Relaxed point defects in KNaNbTaO6 (P42mc)

Each is one defect in a periodic cell, named by the atoms that it adds and removes. Nearby atoms may have rearranged, and its site needn't be the most stable one. Unless it was free, the lattice is the bulk crystal's, which may come from another functional.

Nb in place of one O atom (K8Na8Nb9O47Ta8, charge +4, atomic moments summing to 0.9 μB), loosely relaxed in r2SCAN:
80
Lattice="-11.1939 0 0 0 -11.1939 0 -5.5969 -5.5969 8.0474" pbc="T T T"
Na -8.426 -5.46 0.015
K -5.606 -2.789 0.045
Na -2.917 -11.095 0.063
Na -2.781 -5.645 0.113
O -9.854 -7.078 1.722
O -1.391 -9.745 1.773
Ta -8.217 -8.389 1.826
O -7.041 -4.3 1.82
O -4.207 -4.157 1.845
Nb -11.153 -11.372 1.893
O -4.201 -9.781 1.855
O -4.103 -6.913 1.942
O -9.769 -4.234 1.852
O -4.116 -1.364 1.851
O -9.691 -12.553 2.043
O -7.136 -9.912 1.965
Ta -2.868 -8.414 2.049
O -1.461 -4.258 1.989
O -6.916 -1.504 2.011
O -12.588 -12.6 2.12
Nb -5.559 -11.264 2.08
O -12.406 -7.223 2.084
O -6.952 -7.066 2.105
Nb -5.535 -5.557 2.078
Nb -11.168 -5.548 2.072
Ta -8.317 -2.857 2.054
Ta -2.799 -2.819 2.071
Nb -10.934 -8.72 2.66
O -9.123 -8.566 3.62
O -11.054 -10.5 3.733
O -5.516 -11.166 3.945
O -8.373 -2.921 3.944
K -13.953 -11.151 4.013
K -8.382 -11.188 4.027
O -2.865 -8.446 3.963
K -8.411 -5.661 4.014
K -13.944 -5.643 4.036
O -11.125 -5.592 3.957
O -5.585 -5.459 3.953
O -2.934 -2.807 3.958
Na -5.636 -13.948 4.187
Na -11.091 -14.115 4.261
Na -5.472 -8.482 4.285
Na -11.163 -8.408 5.193
O -12.557 -12.613 5.779
O -9.834 -12.622 5.778
O -6.967 -12.64 5.819
O -6.984 -9.727 5.795
O -6.979 -7.043 5.808
O -4.228 -7.025 5.92
O -12.574 -4.157 5.901
O -4.198 -4.182 5.928
Ta -13.985 -13.985 5.965
O -15.357 -12.567 6.028
O -4.2 -9.795 6.039
O -12.615 -6.991 5.98
Nb -5.587 -5.603 6.016
O -9.788 -4.186 6.002
Ta -8.383 -13.982 6.054
Nb -11.173 -11.234 6.14
Nb -5.613 -11.192 6.092
O -12.61 -9.809 6.071
Ta -14.014 -8.404 6.095
O -9.742 -6.999 6.076
Nb -11.182 -5.56 6.118
O -7.034 -4.238 6.051
O -9.73 -9.818 6.157
Ta -8.348 -8.402 6.198
K -5.617 -13.976 7.774
O -13.951 -14.059 7.952
K -11.146 -14.016 8.001
O -8.407 -13.817 7.954
O -11.229 -11.338 7.983
O -5.828 -11.186 7.965
K -16.746 -8.436 8.032
O -14.019 -8.297 8.008
O -8.232 -8.348 8.036
Na -13.862 -5.729 7.952
O -16.646 -5.613 7.998
O -11.287 -5.568 7.999

Nb in place of one O atom (K8Na8Nb9O47Ta8, charge +6, atomic moments summing to 0.8 μB), loosely relaxed in r2SCAN:
80
Lattice="-11.1939 0 0 0 -11.1939 0 -5.5969 -5.5969 8.0474" pbc="T T T"
O -5.7 -5.804 0.002
O -2.603 -2.694 0.048
O -11.137 -0.039 0.001
Na -2.792 -5.653 0.071
K -5.622 -2.777 0.05
O -1.237 -9.659 1.719
O -9.928 -7.201 1.681
O -4.162 -9.816 1.822
O -9.747 -4.25 1.821
O -4.206 -4.182 1.802
Nb -11.234 -11.456 1.913
O -7.222 -9.97 1.877
Ta -8.155 -8.339 1.85
O -7.063 -4.338 1.851
O -4.098 -1.348 1.897
O -9.671 -12.509 2.01
Ta -2.924 -8.398 1.998
O -4.098 -6.918 1.952
Nb -11.2 -5.451 2.026
O -1.472 -4.255 1.987
Ta -8.316 -2.834 2.044
Nb -5.599 -11.247 2.063
O -12.425 -7.181 2.11
Nb -5.558 -5.533 2.118
Ta -2.884 -2.823 2.1
O -6.855 -1.564 2.069
O -12.515 -12.714 2.264
O -6.844 -7.154 2.285
Nb -11.058 -8.534 2.696
O -9.164 -8.583 3.537
O -11.016 -10.41 3.588
O -5.549 -11.071 3.915
O -2.787 -8.477 3.924
O -11.097 -5.645 3.914
O -8.428 -2.91 3.928
K -13.978 -11.151 4.026
K -8.41 -11.163 4.04
K -13.939 -5.652 4.049
K -8.412 -5.647 4.041
O -5.529 -5.405 3.985
O -2.983 -2.877 3.98
Na -5.645 -13.921 4.209
Na -11.117 -14.086 4.302
Na -5.502 -8.435 4.312
Na -11.107 -8.471 5.28
O -12.543 -12.63 5.758
O -9.837 -12.63 5.804
O -6.974 -12.629 5.794
O -6.976 -9.721 5.823
O -6.958 -7.045 5.835
O -12.58 -7.025 5.947
O -4.213 -7.045 5.921
O -12.555 -4.168 5.914
Ta -13.993 -13.967 5.982
Ta -8.398 -13.966 6.028
O -4.187 -12.595 5.956
O -15.356 -9.827 6.042
Nb -5.595 -5.586 6.031
O -9.755 -4.22 6.01
O -7 -4.221 6.01
Nb -5.628 -11.175 6.067
O -12.584 -9.844 6.071
Ta -14.012 -8.394 6.072
O -9.715 -7.024 6.069
Nb -11.194 -5.562 6.093
O -15.322 -4.243 6.071
Nb -11.192 -11.25 6.229
O -9.702 -9.855 6.229
Ta -8.338 -8.389 6.269
K -5.635 -13.951 7.716
Na -14.066 -11.005 7.932
Na -13.88 -5.713 7.872
Na -8.594 -16.675 7.96
K -11.144 -14.054 7.978
O -13.911 -13.908 7.979
O -8.39 -13.83 7.951
O -5.801 -11.201 7.957
K -16.72 -8.434 7.995
O -13.986 -8.3 8
O -11.271 -5.607 7.986

Nb in place of one K atom (K7Na8Nb9O48Ta8, charge +4), loosely relaxed in r2SCAN:
80
Lattice="-11.1939 0 0 0 -11.1939 0 -5.5969 -5.5969 8.0474" pbc="T T T"
Na -8.351 -5.615 0.023
K -5.6 -2.8 0.047
O -2.943 -2.788 0.002
Na -2.815 -0.028 0.027
Na -8.341 -11.213 0.053
Na -2.748 -5.659 0.068
Nb -11.185 -8.394 0.757
O -7.105 -9.827 1.726
O -4.041 -9.849 1.734
O -4.094 -6.956 1.742
O -7.148 -6.937 1.725
O -9.722 -4.329 1.726
O -1.455 -4.275 1.741
O -9.744 -1.312 1.722
O -1.479 -1.271 1.72
O -12.488 -7.105 1.942
O -9.919 -9.657 1.953
O -6.988 -12.608 2.109
Nb -11.184 -11.317 2.116
Nb -5.581 -11.206 2.107
O -12.374 -9.551 2.066
Ta -8.3 -8.407 2.126
Ta -2.886 -8.39 2.123
O -10.02 -7.224 2.065
Nb -5.594 -5.601 2.116
Nb -11.198 -5.479 2.126
O -6.978 -4.17 2.145
Ta -8.364 -2.812 2.074
Ta -2.814 -2.801 2.085
O -4.22 -12.62 2.157
O -4.218 -4.168 2.158
O -5.617 -10.823 3.931
O -5.608 -5.955 3.95
O -13.665 -2.789 3.949
O -8.723 -2.783 3.928
O -11.199 -11.452 3.958
K -13.944 -11.16 4.044
K -8.432 -11.162 4.018
O -8.151 -8.394 3.978
O -3.035 -8.375 3.982
K -13.963 -5.625 4.044
K -8.426 -5.641 4.043
O -11.211 -5.328 3.97
Na -5.587 -14.011 4.063
Na -11.172 -8.427 4.318
Na -11.18 -13.997 4.47
Na -5.595 -8.411 4.471
O -7.016 -12.575 5.639
O -4.249 -12.623 5.578
O -4.242 -4.152 5.604
O -6.966 -4.143 5.581
O -9.822 -9.751 5.881
O -12.579 -9.744 5.896
O -12.61 -6.99 5.909
O -9.829 -7.023 5.888
Ta -14.052 -14.017 6.046
Ta -8.275 -14.038 6.032
Nb -5.565 -11.337 6.064
Ta -13.965 -8.436 6.148
Nb -5.563 -5.521 6.091
O -12.677 -15.363 6.21
O -9.736 -15.366 6.159
O -12.699 -12.561 6.192
O -9.757 -12.601 6.174
Nb -11.144 -11.225 6.186
O -15.403 -9.826 6.161
O -7.005 -9.815 6.191
Ta -8.357 -8.433 6.17
O -15.408 -6.926 6.218
O -7.041 -6.909 6.2
Nb -11.163 -5.644 6.167
O -5.637 -15.995 7.938
O -14.761 -13.953 7.916
O -7.697 -14.01 7.931
O -5.571 -11.943 7.942
K -11.186 -14.008 8.033
O -11.197 -11.058 8.042
K -16.777 -8.406 8.03
O -13.877 -8.4 8.038
O -11.179 -5.706 8.036

Nb in place of one K atom (K7Na8Nb9O48Ta8, charge +3, atomic moments summing to 0.9 μB), loosely relaxed in r2SCAN:
80
Lattice="-11.1939 0 0 0 -11.1939 0 -5.5969 -5.5969 8.0474" pbc="T T T"
K -5.598 -2.8 0.043
Na -8.34 -11.214 0.063
Na -2.793 -11.202 0.074
Na -2.746 -5.658 0.07
Na -8.363 -5.628 0.063
Nb -11.188 -8.392 0.788
O -7.112 -9.843 1.726
O -4.096 -9.823 1.749
O -7.097 -6.958 1.729
O -4.083 -6.937 1.743
O -9.751 -4.276 1.74
O -1.476 -4.29 1.736
O -9.728 -1.302 1.722
O -1.456 -1.317 1.726
O -12.466 -9.64 2.02
O -9.938 -9.636 2.018
O -12.469 -7.13 1.998
O -9.933 -7.132 2.025
O -6.978 -12.62 2.093
O -4.201 -12.6 2.133
Nb -11.186 -11.311 2.105
Nb -5.582 -11.208 2.106
Ta -8.3 -8.402 2.107
Ta -2.882 -8.397 2.109
Nb -5.587 -5.606 2.115
Nb -11.19 -5.489 2.118
O -7 -4.188 2.121
Ta -8.369 -2.811 2.071
Ta -2.804 -2.808 2.085
O -4.236 -4.151 2.153
O -5.621 -10.848 3.935
O -5.609 -5.939 3.949
O -13.676 -2.792 3.944
O -8.704 -2.779 3.928
O -11.206 -11.452 3.957
K -13.954 -11.173 4.042
K -8.428 -11.161 4.011
O -8.15 -8.387 3.971
O -3.04 -8.378 3.98
K -13.964 -5.622 4.036
K -8.415 -5.633 4.041
O -11.214 -5.325 3.971
Na -5.581 -14.014 4.091
Na -11.168 -8.426 4.275
Na -11.181 -13.996 4.451
Na -5.595 -8.412 4.45
O -4.25 -12.632 5.62
O -4.234 -4.159 5.632
O -6.966 -4.142 5.626
O -7.025 -12.572 5.664
O -9.819 -9.755 5.868
O -12.576 -9.741 5.874
O -12.616 -6.987 5.904
O -9.835 -7.03 5.866
O -9.745 -15.369 6.136
Ta -14.044 -14.02 6.079
Ta -8.283 -14.028 6.052
O -9.772 -12.605 6.15
Nb -5.567 -11.33 6.087
O -15.401 -9.827 6.144
Ta -13.965 -8.435 6.133
Nb -5.559 -5.523 6.116
O -12.665 -15.363 6.194
O -12.698 -12.559 6.181
Nb -11.148 -11.219 6.169
O -7.002 -9.805 6.169
Ta -8.356 -8.428 6.154
O -15.412 -6.942 6.197
O -7.045 -6.913 6.189
Nb -11.158 -5.641 6.153
O -5.614 -16.103 7.968
O -14.639 -13.973 7.953
K -11.18 -14.006 8.03
O -7.827 -13.989 7.955
O -5.593 -11.826 7.967
O -11.192 -11.053 8.026
O -13.878 -8.405 8.022
O -8.543 -8.389 8.032
K -5.585 -8.409 8.027
O -11.174 -5.708 8.022

Nb in place of one Na atom (K8Na7Nb9O48Ta8, charge +4), loosely relaxed in r2SCAN:
80
Lattice="-11.1939 0 0 0 -11.1939 0 -5.5969 -5.5969 8.0474" pbc="T T T"
K -0.041 -8.367 0.01
K -5.595 -8.438 0.075
K -11.148 -2.81 0.071
K -5.605 -2.791 0.134
Na -8.345 -11.252 0.258
Na -2.79 -11.193 0.326
Na -2.736 -5.661 0.342
Na -8.397 -5.598 0.32
O -9.749 -9.847 1.629
O -1.476 -9.824 1.807
O -9.767 -6.933 1.793
O -4.169 -4.21 1.832
O -4.227 -9.784 1.875
O -9.792 -4.157 1.881
O -7.028 -4.2 1.929
O -7.049 -12.553 1.988
Nb -11.163 -11.16 2.029
Ta -8.429 -8.424 1.979
Ta -2.78 -8.424 2.049
O -4.22 -6.992 1.983
O -1.423 -6.99 1.978
O -1.417 -4.167 1.986
O -4.182 -1.382 1.954
O -9.843 -12.574 2.123
Nb -5.575 -11.218 2.117
O -7.04 -9.74 2.103
Nb -11.169 -5.628 2.074
Nb -5.578 -5.616 2.149
Ta -8.368 -2.824 2.088
Ta -2.78 -2.821 2.134
O -12.573 -12.577 2.181
O -7.037 -7.025 2.157
O -9.078 -8.484 3.924
Na -5.49 -8.464 3.941
Na -11.104 -2.901 3.889
K -8.374 -11.2 4.02
O -5.551 -11.161 4
K -2.802 -11.172 4.022
O -11.095 -10.505 3.953
O -2.853 -8.458 3.951
K -8.411 -5.602 4.019
K -2.779 -5.623 3.995
O -11.13 -5.548 3.956
O -5.552 -5.418 4.01
O -8.401 -2.854 3.994
O -2.962 -2.858 4.019
Na -5.603 -13.995 4.107
Nb -10.957 -8.615 4.875
O -12.316 -7.279 5.588
O -12.544 -12.688 5.74
O -6.929 -7.065 5.734
O -6.927 -12.676 5.894
O -9.767 -12.547 5.879
O -7.07 -9.811 5.902
O -12.436 -9.691 5.89
O -9.873 -7.159 5.896
O -15.34 -12.558 6.05
O -15.357 -9.777 6.029
O -15.287 -6.932 5.958
O -12.684 -4.297 5.98
O -9.813 -4.198 6.016
O -4.25 -15.342 6.101
Ta -14.042 -14.011 6.082
Ta -8.345 -13.991 6.084
Nb -11.239 -11.39 6.149
Nb -5.6 -11.235 6.111
O -9.904 -9.659 6.147
Ta -14.069 -8.396 6.074
Nb -5.589 -5.57 6.12
Nb -11.196 -5.497 6.101
O -7.053 -4.249 6.059
Ta -8.222 -8.349 6.176
O -13.876 -13.897 7.99
O -8.435 -13.857 7.968
O -11.372 -11.315 7.979
O -5.744 -11.151 7.968
O -13.934 -8.265 7.96
O -8.27 -8.21 8.012
O -11.312 -5.66 7.965
O -5.704 -5.736 7.998

Nb in place of one Na atom (K8Na7Nb9O48Ta8, charge +3, atomic moments summing to 0.9 μB), loosely relaxed in r2SCAN:
80
Lattice="-11.1939 0 0 0 -11.1939 0 -5.5969 -5.5969 8.0474" pbc="T T T"
K -0.031 -8.375 0.013
K -5.596 -8.422 0.062
K -11.161 -2.808 0.061
K -5.595 -2.804 0.085
Na -8.35 -11.243 0.25
Na -2.773 -11.196 0.303
Na -2.74 -5.66 0.319
Na -8.388 -5.617 0.299
O -9.74 -9.851 1.655
O -1.47 -9.817 1.827
O -9.77 -6.94 1.812
O -4.166 -4.211 1.822
O -4.217 -9.788 1.862
O -9.788 -4.17 1.867
O -7.028 -4.201 1.924
O -4.18 -1.379 1.941
O -7.039 -12.564 1.999
Ta -8.43 -8.423 2.019
O -4.213 -6.989 1.969
O -1.429 -6.985 1.979
O -1.418 -4.169 1.982
O -9.835 -12.581 2.102
Nb -11.168 -11.161 2.069
Nb -5.574 -11.215 2.111
O -7.029 -9.744 2.095
Ta -2.78 -8.42 2.051
O -7.027 -7.026 2.145
Nb -11.17 -5.626 2.078
Nb -5.58 -5.613 2.133
Ta -8.374 -2.824 2.083
Ta -2.788 -2.819 2.117
O -12.573 -12.584 2.166
Na -11.122 -2.897 3.95
K -13.991 -11.177 4.028
K -8.38 -11.197 4.031
O -5.542 -11.156 3.997
O -11.113 -10.597 3.975
O -8.975 -8.466 3.954
Na -5.498 -8.459 3.994
O -2.863 -8.456 3.952
K -13.976 -5.617 4.005
K -8.408 -5.609 4.025
O -11.129 -5.543 3.96
O -5.547 -5.426 3.997
O -8.412 -2.86 3.989
O -2.966 -2.855 4.007
Na -5.602 -14.009 4.133
Nb -11.009 -8.56 4.806
O -12.38 -7.213 5.627
O -6.931 -7.074 5.741
O -12.547 -12.672 5.753
O -6.931 -12.674 5.887
O -9.776 -12.58 5.888
O -7.037 -9.807 5.91
O -12.458 -9.684 5.898
O -9.882 -7.134 5.91
O -15.344 -12.557 6.042
O -15.351 -9.775 6.039
O -15.299 -6.932 5.971
O -12.675 -4.271 5.977
O -9.808 -4.212 6.03
O -7.049 -4.245 6.036
O -4.245 -15.343 6.101
Ta -14.03 -14.002 6.09
Ta -8.351 -13.998 6.083
Nb -11.214 -11.353 6.133
Nb -5.596 -11.229 6.114
O -9.857 -9.708 6.064
Ta -14.052 -8.385 6.087
Ta -8.26 -8.375 6.141
Nb -5.593 -5.578 6.126
Nb -11.207 -5.515 6.114
O -13.885 -13.889 7.996
O -8.417 -13.866 7.97
O -11.359 -11.293 7.975
O -5.744 -11.164 7.976
O -13.939 -8.262 7.973
O -8.291 -8.225 7.994
O -5.725 -5.723 8.001
O -11.331 -5.648 7.978
